Relaxed structures from a DFT study of the 180° domain wall on (10-10) in wurtzite Ga0.917La0.083N

They can include metastable forms and reference structures, such as a clean host or a free molecule. Learned potentials proposed many of the starting structures, and made any amorphous part.

The alloy with the wall at one place (Ga99La9N108), relaxed in r2SCAN+rVV10:
216
Lattice="10.5268 0 0 0 9.7317 0 0.1229 1.6363 25.3576" pbc="T T T"
N 2.822 8.787 0.946
N 8.037 8.825 0.929
La 10.481 8.852 0.912
N 8.229 2.342 1.035
N 2.95 2.384 1.008
Ga 4.935 2.375 0.986
Ga 5.006 5.546 0.999
Ga 10.21 5.532 1.032
N 8.233 5.574 0.999
Ga 4.921 8.823 0.988
Ga 10.227 2.397 1.057
N 3.061 5.588 1.22
Ga 7.518 0.712 1.841
N 5.567 0.752 1.793
N 5.576 7.18 1.834
Ga 2.405 0.744 1.897
N 5.631 3.943 1.895
N 0.335 3.972 1.945
Ga 2.312 3.999 1.94
Ga 7.572 3.958 1.883
Ga 7.542 7.209 1.856
Ga 2.383 7.142 2.036
N 0.489 1.026 2.146
N 0.455 6.934 2.081
N 3.128 0.403 3.64
Ga 5.037 0.674 3.647
N 8.156 0.737 3.714
N 8.146 3.985 3.744
N 3.058 4.148 3.716
Ga 4.968 7.173 3.686
N 8.255 7.166 3.72
Ga 10.086 0.784 3.83
Ga 4.979 4.001 3.753
Ga 10.103 3.99 3.809
Ga 10.199 7.124 3.831
N 2.994 7.215 3.881
N 5.781 8.785 4.315
Ga 7.656 8.805 4.599
La 2.273 2.26 4.727
N 5.512 2.321 4.709
Ga 7.545 2.356 4.676
Ga 2.306 5.607 4.7
N 5.596 5.605 4.703
Ga 7.555 5.593 4.664
N 0.222 8.841 4.685
Ga 2.191 8.777 4.662
N 10.487 2.386 4.803
N 0.328 5.544 4.777
N 8.139 2.393 6.546
N 8.235 5.55 6.496
La 4.906 8.839 6.459
Ga 4.907 5.532 6.573
N 2.936 5.587 6.559
Ga 10.18 5.561 6.619
N 8.149 8.837 6.567
Ga 10.177 8.847 6.626
N 2.567 8.875 6.575
Ga 4.951 2.415 6.673
Ga 10.077 2.384 6.681
N 3.041 2.356 6.933
Ga 7.553 0.811 7.45
Ga 7.549 3.997 7.447
Ga 7.571 7.11 7.411
Ga 2.217 7.186 7.431
N 0.299 3.972 7.529
Ga 2.314 4.016 7.535
N 5.582 4.005 7.493
N 0.232 7.189 7.516
Ga 2.24 0.743 7.593
N 0.229 0.765 7.553
N 5.612 0.92 7.6
N 5.602 6.987 7.56
N 7.631 6.96 9.312
N 7.626 0.975 9.355
N 7.66 3.983 9.404
N 2.386 4.051 9.449
N 2.467 7.181 9.369
N 2.443 0.731 9.541
Ga 0.44 0.753 9.527
Ga 5.657 0.84 9.503
Ga 0.415 3.993 9.49
Ga 5.667 3.991 9.459
Ga 5.668 7.095 9.467
Ga 0.471 7.195 9.477
Ga 3.038 2.449 10.287
Ga 8.338 2.441 10.289
Ga 8.341 5.52 10.296
Ga 3.083 8.766 10.305
N 4.999 2.414 10.401
N 10.283 2.375 10.356
Ga 3.044 5.607 10.36
N 4.996 5.556 10.406
N 10.308 5.604 10.39
N 5.145 8.828 10.383
La 8.222 8.823 10.437
N 10.534 8.827 10.367
N 2.272 2.663 12.05
N 7.667 5.58 12.138
N 2.364 8.558 12.093
Ga 0.371 2.442 12.211
Ga 5.781 2.407 12.207
N 7.748 2.396 12.162
N 2.394 5.604 12.224
Ga 5.694 5.582 12.228
Ga 0.453 8.763 12.248
Ga 0.438 5.593 12.251
Ga 5.731 8.822 12.361
N 7.644 8.82 12.735
Ga 3.051 4.042 13.127
Ga 8.315 4.008 13.135
Ga 3.062 7.143 13.147
N 5.01 7.184 13.141
La 2.992 10.51 13.135
N 5.298 10.527 13.13
N 5.044 3.97 13.152
N 10.27 4.011 13.181
Ga 8.313 7.075 13.21
N 10.293 7.186 13.204
N 10.404 10.475 13.185
Ga 8.342 10.575 13.227
N 7.509 6.837 14.917
N 7.645 1.054 14.995
Ga 0.425 3.983 15.022
N 2.396 3.971 15.001
Ga 5.701 3.963 14.999
N 7.665 3.996 14.961
Ga 5.609 7.116 14.991
Ga 0.519 7.19 15.042
N 2.485 7.204 15.037
Ga 5.732 10.576 15.007
Ga 0.459 10.488 15.134
N 2.37 10.492 15.364
N 5.002 5.517 15.927
La 8.233 8.747 15.907
N 5.119 8.875 15.863
Ga 3.063 2.414 16.026
N 5.009 2.391 15.958
N 10.307 2.393 15.995
Ga 8.33 2.511 15.959
Ga 8.308 5.495 15.98
Ga 3.054 5.563 15.971
N 10.297 5.595 15.954
Ga 3.09 8.829 16.028
N 10.57 8.805 15.989
N 7.547 2.647 17.705
Ga 5.688 5.574 17.75
Ga 0.525 2.395 17.824
Ga 5.636 2.442 17.818
Ga 0.413 5.573 17.805
N 2.359 5.561 17.809
Ga 0.597 8.841 17.838
Ga 5.555 8.815 17.789
N 2.483 2.429 17.863
N 7.682 5.614 17.859
N 2.532 8.838 17.895
N 7.429 8.586 18.104
N 4.858 7.156 18.429
N 10.284 3.975 18.75
Ga 2.989 7.162 18.734
N 10.387 7.217 18.73
N 0.097 10.475 18.728
Ga 3.078 4.014 18.779
N 5.039 4.032 18.814
Ga 8.301 4.041 18.788
Ga 8.417 7.136 18.843
Ga 3.089 10.518 18.762
N 5.104 10.496 18.813
La 8.287 10.534 18.91
N 2.392 3.942 20.585
Ga 0.435 3.97 20.59
Ga 0.437 7.19 20.623
La 5.699 7.262 20.585
Ga 0.526 10.5 20.616
N 2.465 10.55 20.599
Ga 5.687 3.943 20.693
N 7.679 3.951 20.676
N 2.47 7.203 20.677
N 8.025 7.166 20.739
Ga 5.614 10.527 20.804
N 7.537 10.451 21.088
N 10.347 8.854 21.444
N 10.296 2.381 21.496
Ga 2.998 8.959 21.541
Ga 3.064 2.394 21.583
N 5.013 2.402 21.644
Ga 3.028 5.474 21.567
Ga 8.426 5.531 21.633
N 10.369 5.552 21.566
Ga 8.316 2.377 21.72
Ga 8.403 8.82 21.691
N 4.966 5.388 21.753
N 4.899 9.056 21.809
Ga 0.439 2.381 23.35
N 2.288 5.289 23.321
Ga 0.348 8.908 23.306
N 2.233 9.173 23.276
Ga 0.395 5.495 23.439
N 2.407 2.37 23.454
Ga 5.689 2.382 23.502
N 7.634 2.415 23.546
Ga 5.775 5.538 23.524
N 7.757 5.555 23.49
N 7.714 8.791 23.519
Ga 5.755 8.873 23.555
N 10.158 10.51 23.996
N 10.432 7.226 24.349
La 2.913 7.25 24.31
Ga 3.086 10.525 24.3
Ga 8.253 10.48 24.338
Ga 3.079 3.923 24.367
N 10.33 3.914 24.407
N 5.069 3.973 24.41
Ga 8.355 3.961 24.442
N 5.34 7.191 24.428
Ga 8.343 7.19 24.403
N 5.065 10.487 24.407

The alloy with the wall at one place (Ga99La9N108), relaxed in r2SCAN+rVV10:
216
Lattice="10.5268 0 0 0 9.7317 0 0.1229 1.6363 25.3576" pbc="T T T"
N 8.058 8.823 0.931
La 10.505 8.846 0.909
N 8.245 2.341 1.034
N 2.972 2.381 1.021
Ga 4.955 2.369 1
Ga 5.027 5.547 1.016
Ga 10.229 5.53 1.031
N 8.25 5.574 1.001
N 2.843 8.785 0.958
Ga 4.939 8.822 0.999
Ga 10.244 2.394 1.053
N 3.084 5.585 1.233
N 5.59 0.745 1.813
Ga 7.542 0.71 1.845
Ga 2.423 0.743 1.91
N 5.653 3.94 1.908
N 0.359 3.97 1.938
Ga 7.593 3.958 1.886
N 5.599 7.184 1.856
Ga 7.566 7.209 1.863
Ga 2.337 3.995 1.954
Ga 2.406 7.139 2.049
N 0.505 1.021 2.137
N 0.478 6.928 2.081
N 3.153 0.403 3.648
Ga 5.059 0.665 3.669
N 8.183 0.731 3.719
N 8.176 3.985 3.741
N 3.086 4.142 3.729
Ga 4.991 7.176 3.709
N 8.282 7.17 3.725
Ga 10.117 0.782 3.823
Ga 5.006 3.998 3.767
Ga 10.134 3.99 3.796
Ga 10.23 7.123 3.83
N 3.022 7.21 3.888
N 5.791 8.783 4.378
Ga 7.68 8.804 4.617
N 5.546 2.315 4.725
Ga 7.578 2.356 4.679
Ga 2.35 5.605 4.724
N 5.63 5.604 4.717
Ga 7.591 5.591 4.671
N 0.265 8.84 4.676
Ga 2.242 8.773 4.69
La 2.318 2.253 4.76
N 10.525 2.389 4.787
N 0.365 5.539 4.772
N 8.168 2.403 6.541
N 8.267 5.543 6.495
La 4.979 8.84 6.541
Ga 10.109 2.395 6.649
Ga 4.969 5.539 6.585
N 2.979 5.588 6.58
Ga 10.218 5.553 6.598
N 8.182 8.836 6.572
Ga 10.214 8.844 6.59
N 2.632 8.872 6.597
Ga 5.021 2.399 6.687
N 3.095 2.34 6.949
N 0.287 0.766 7.519
Ga 7.643 0.82 7.503
N 5.632 4.003 7.529
Ga 7.582 3.999 7.489
Ga 7.652 7.101 7.469
N 0.286 7.193 7.502
Ga 2.229 7.184 7.481
Ga 2.241 0.74 7.636
N 0.35 3.971 7.562
Ga 2.338 4.008 7.583
N 5.732 0.945 7.705
N 5.719 6.956 7.652
N 8.358 6.966 9.241
N 8.38 0.984 9.261
N 8.254 3.991 9.336
N 2.904 7.179 9.308
Ga 4.883 0.8 9.434
Ga 10.282 0.805 9.405
Ga 4.959 3.998 9.371
Ga 10.223 3.987 9.419
N 2.994 4.055 9.385
Ga 4.888 7.133 9.391
Ga 10.265 7.146 9.379
N 2.892 0.729 9.487
Ga 7.597 2.429 10.236
N 5.364 8.825 10.226
N 5.632 2.395 10.298
Ga 2.328 2.461 10.278
Ga 7.578 5.538 10.255
Ga 2.329 5.603 10.337
Ga 2.268 8.76 10.28
N 0.37 2.391 10.369
N 0.375 5.581 10.355
N 5.599 5.576 10.351
N 0.228 8.836 10.379
La 7.691 8.838 10.388
N 3.104 2.695 12.007
N 2.991 8.538 12.028
N 8.218 2.376 12.109
Ga 5.016 2.483 12.116
N 8.265 5.601 12.103
Ga 4.902 8.738 12.095
Ga 10.191 2.355 12.232
N 2.985 5.593 12.191
Ga 4.937 5.57 12.191
Ga 10.226 5.607 12.206
Ga 10.232 8.847 12.394
N 8.302 8.833 12.716
Ga 7.635 4.006 13.046
N 5.566 7.202 13.027
N 5.433 10.465 12.994
Ga 7.524 0.852 13.1
N 0.304 3.983 13.105
Ga 2.31 4.045 13.072
N 5.661 4.005 13.082
Ga 2.352 7.135 13.096
Ga 7.544 7.088 13.108
La 2.624 10.503 13.13
N 0.366 7.181 13.153
N 0.196 10.514 13.235
N 7.444 1.099 14.964
Ga 5.71 3.968 15.034
N 7.707 4.019 14.988
N 7.467 6.872 14.978
Ga 5.545 7.14 15.011
Ga 5.547 10.567 15.021
Ga 0.371 3.971 15.073
N 2.354 3.97 15.053
Ga 0.524 7.178 15.12
N 2.503 7.201 15.075
Ga 0.471 10.499 15.186
N 2.401 10.496 15.424
La 8.268 8.828 15.756
Ga 8.285 2.491 15.923
N 4.982 5.517 15.918
N 5.054 8.869 15.865
N 4.961 2.422 15.965
N 10.263 2.369 16.023
Ga 8.308 5.528 15.981
Ga 3.045 5.552 15.971
N 10.283 5.596 15.977
N 10.588 8.807 16.019
Ga 3.036 2.438 16.055
Ga 3.066 8.818 16.06
N 7.536 2.633 17.692
Ga 5.69 5.572 17.747
Ga 5.63 2.437 17.824
Ga 0.415 5.568 17.831
N 2.36 5.56 17.823
Ga 5.583 8.806 17.771
Ga 0.511 2.389 17.853
N 2.466 2.429 17.895
N 7.675 5.604 17.861
Ga 0.589 8.834 17.872
N 2.521 8.829 17.928
N 7.468 8.583 17.985
N 4.872 7.158 18.426
Ga 2.999 7.158 18.745
N 10.385 7.208 18.744
N 10.614 10.471 18.75
Ga 3.075 4.013 18.795
N 5.037 4.031 18.817
Ga 8.294 4.03 18.779
N 10.278 3.972 18.763
Ga 8.409 7.145 18.808
Ga 3.089 10.511 18.773
N 5.11 10.484 18.808
La 8.276 10.513 18.885
N 2.394 3.941 20.602
Ga 0.436 3.968 20.601
Ga 0.442 7.187 20.63
La 5.692 7.249 20.594
Ga 0.528 10.498 20.63
N 2.469 10.546 20.614
Ga 5.692 3.938 20.697
N 7.682 3.949 20.673
N 2.481 7.198 20.691
N 8.019 7.177 20.716
Ga 5.622 10.521 20.807
N 7.546 10.448 21.077
N 10.303 2.381 21.506
N 10.356 8.848 21.453
Ga 3.071 2.39 21.593
N 5.02 2.397 21.648
Ga 3.033 5.47 21.582
Ga 8.428 5.538 21.62
N 10.372 5.554 21.573
Ga 3.006 8.956 21.552
Ga 8.322 2.373 21.714
Ga 8.409 8.818 21.686
N 4.971 5.379 21.767
N 4.909 9.052 21.816
N 2.297 5.287 23.337
Ga 0.36 8.904 23.311
N 2.247 9.168 23.291
Ga 0.45 2.38 23.355
Ga 0.404 5.495 23.444
N 2.419 2.368 23.467
Ga 5.702 2.379 23.507
N 7.646 2.412 23.544
Ga 5.788 5.535 23.535
N 7.769 5.557 23.485
N 7.726 8.79 23.518
Ga 5.769 8.87 23.562
N 10.171 10.508 23.998
La 2.93 7.247 24.324
Ga 3.102 10.523 24.31
Ga 8.267 10.479 24.34
Ga 3.093 3.92 24.38
N 10.341 3.914 24.408
N 5.085 3.968 24.422
Ga 8.367 3.96 24.438
N 5.357 7.191 24.442
Ga 8.355 7.19 24.404
N 10.444 7.225 24.352
N 5.081 10.485 24.416

The alloy with the wall at one place (Ga99La9N108), relaxed in r2SCAN+rVV10:
216
Lattice="10.5268 0 0 0 9.7317 0 0.1229 1.6363 25.3576" pbc="T T T"
N 8.056 8.823 0.941
La 10.504 8.844 0.891
N 8.241 2.339 1.049
N 2.959 2.381 1.015
Ga 4.942 2.371 0.995
Ga 5.015 5.546 1.015
Ga 10.218 5.529 1.028
N 8.241 5.573 1.008
N 2.832 8.784 0.955
Ga 4.925 8.822 0.997
Ga 10.237 2.393 1.051
N 3.074 5.584 1.234
N 5.583 0.747 1.809
Ga 2.414 0.744 1.908
Ga 7.536 0.708 1.853
N 5.644 3.939 1.909
N 0.354 3.97 1.931
Ga 7.584 3.957 1.892
N 5.591 7.184 1.854
Ga 7.559 7.21 1.867
Ga 2.331 3.993 1.956
Ga 2.398 7.138 2.049
N 0.496 1.016 2.126
N 0.469 6.93 2.072
N 3.15 0.406 3.644
Ga 5.057 0.666 3.668
N 8.182 0.73 3.723
N 8.175 3.985 3.742
N 3.084 4.138 3.731
Ga 4.989 7.176 3.711
N 8.28 7.171 3.728
Ga 10.117 0.78 3.816
Ga 5.005 3.998 3.773
Ga 10.135 3.991 3.789
Ga 10.229 7.125 3.824
N 3.021 7.209 3.886
N 5.79 8.785 4.378
Ga 7.68 8.804 4.619
N 5.547 2.313 4.733
Ga 7.579 2.357 4.679
Ga 2.354 5.604 4.727
N 5.631 5.606 4.723
Ga 7.592 5.591 4.673
N 0.27 8.841 4.669
Ga 2.248 8.773 4.69
La 2.323 2.251 4.773
N 10.53 2.389 4.774
N 0.37 5.54 4.76
N 8.176 2.408 6.535
N 8.276 5.542 6.492
La 4.998 8.844 6.549
Ga 10.117 2.397 6.636
Ga 4.98 5.542 6.599
N 2.991 5.59 6.583
Ga 10.228 5.556 6.586
N 8.189 8.838 6.574
Ga 10.223 8.846 6.581
N 2.651 8.874 6.595
Ga 5.034 2.399 6.704
N 3.111 2.342 6.958
N 0.303 0.769 7.498
Ga 7.66 0.831 7.504
N 0.366 3.973 7.541
N 5.644 4.005 7.546
Ga 7.594 4.001 7.494
Ga 7.668 7.096 7.47
N 0.304 7.194 7.484
Ga 2.245 7.188 7.483
Ga 2.256 0.739 7.638
Ga 2.355 4.01 7.59
N 5.748 0.944 7.728
N 5.733 6.963 7.671
N 8.387 6.954 9.232
N 8.409 1.007 9.253
N 8.266 3.99 9.334
N 2.924 7.181 9.313
Ga 10.304 0.808 9.385
Ga 4.979 3.998 9.396
Ga 10.235 3.991 9.39
N 3.016 4.058 9.393
Ga 4.9 7.138 9.414
Ga 10.288 7.147 9.358
N 2.904 0.731 9.486
Ga 4.888 0.803 9.457
Ga 7.603 2.432 10.247
N 0.395 2.403 10.335
N 5.64 2.39 10.326
Ga 2.359 2.465 10.286
Ga 7.605 5.538 10.264
N 0.397 5.577 10.329
Ga 2.353 5.606 10.345
N 0.272 8.834 10.336
Ga 2.324 8.76 10.298
N 5.345 8.829 10.276
La 7.665 8.845 10.324
N 5.623 5.586 10.37
N 3.134 2.662 12.027
N 8.19 2.388 12.117
N 8.27 5.591 12.103
N 3.042 8.564 12.07
Ga 5.048 2.448 12.162
Ga 10.156 2.395 12.152
N 3.014 5.606 12.194
Ga 4.981 5.586 12.211
Ga 10.241 5.595 12.162
Ga 4.957 8.762 12.175
Ga 10.202 8.827 12.281
N 8.283 8.823 12.597
N 0.356 3.978 13.098
Ga 2.339 4.046 13.084
N 5.675 4.006 13.131
Ga 7.628 4.008 13.084
Ga 2.357 7.146 13.119
N 0.405 7.194 13.09
N 5.638 7.19 13.137
N 0.113 10.516 13.093
La 2.421 10.51 13.118
N 5.534 10.472 13.102
Ga 7.605 7.109 13.159
Ga 7.586 10.549 13.178
Ga 4.967 3.981 14.949
N 8.296 3.989 14.926
N 8.403 6.869 14.87
Ga 10.323 7.115 14.927
N 8.279 1.043 14.951
N 3.008 3.98 14.956
Ga 10.248 3.97 14.969
N 2.983 7.208 15.007
Ga 4.966 7.207 15.009
Ga 10.212 10.589 14.97
Ga 5.002 10.463 15.054
N 3.093 10.462 15.346
N 5.645 5.562 15.834
N 0.422 2.394 15.877
N 5.558 2.386 15.867
Ga 7.538 2.512 15.851
Ga 7.636 5.494 15.895
N 0.395 5.555 15.866
Ga 2.366 5.571 15.894
N 0.265 8.845 15.856
N 5.549 8.832 15.866
Ga 2.423 2.402 15.958
Ga 2.386 8.814 15.967
La 7.961 8.759 16.031
N 7.512 2.655 17.749
Ga 0.475 2.393 17.848
Ga 5.574 2.437 17.846
Ga 0.375 5.565 17.826
Ga 5.621 5.581 17.775
Ga 5.483 8.815 17.789
N 2.458 2.415 17.885
N 2.332 5.549 17.861
N 7.639 5.634 17.893
Ga 0.456 8.844 17.869
N 2.393 8.834 17.904
N 7.344 8.583 18.306
N 4.775 7.16 18.394
N 10.244 3.973 18.739
Ga 2.925 7.169 18.718
N 10.32 7.205 18.723
Ga 3.042 10.502 18.737
N 10.532 10.488 18.726
Ga 3.046 4.004 18.778
N 4.995 4.033 18.812
Ga 8.272 4.055 18.776
N 5.043 10.489 18.811
Ga 8.369 7.119 18.899
La 8.203 10.565 18.965
La 5.678 7.288 20.545
N 2.366 3.938 20.591
Ga 0.412 3.966 20.59
Ga 0.407 7.184 20.63
Ga 0.488 10.496 20.617
N 2.425 10.541 20.591
Ga 5.665 3.949 20.699
N 7.655 3.941 20.68
N 2.432 7.204 20.676
N 7.993 7.143 20.796
Ga 5.571 10.523 20.825
N 7.488 10.449 21.147
N 10.315 8.85 21.438
N 10.268 2.379 21.492
Ga 2.962 8.953 21.542
Ga 3.032 2.388 21.581
N 4.981 2.408 21.647
Ga 3.012 5.478 21.563
N 10.347 5.543 21.564
Ga 8.289 2.377 21.74
N 4.955 5.407 21.744
Ga 8.399 5.511 21.66
Ga 8.369 8.81 21.712
N 4.863 9.045 21.818
Ga 0.423 2.378 23.347
N 2.282 5.291 23.324
Ga 0.329 8.903 23.302
N 2.215 9.17 23.286
Ga 0.388 5.492 23.436
N 2.391 2.367 23.46
Ga 5.675 2.382 23.507
Ga 5.761 5.542 23.523
N 7.742 5.545 23.515
N 7.698 8.786 23.543
N 7.618 2.417 23.566
Ga 5.741 8.866 23.561
N 10.138 10.508 23.983
La 2.904 7.249 24.325
N 10.421 7.222 24.343
Ga 3.081 10.522 24.304
Ga 3.072 3.921 24.371
N 10.321 3.912 24.402
N 5.06 3.974 24.413
N 5.329 7.189 24.441
Ga 8.332 7.185 24.415
N 5.058 10.485 24.412
Ga 8.239 10.478 24.351
Ga 8.345 3.957 24.46
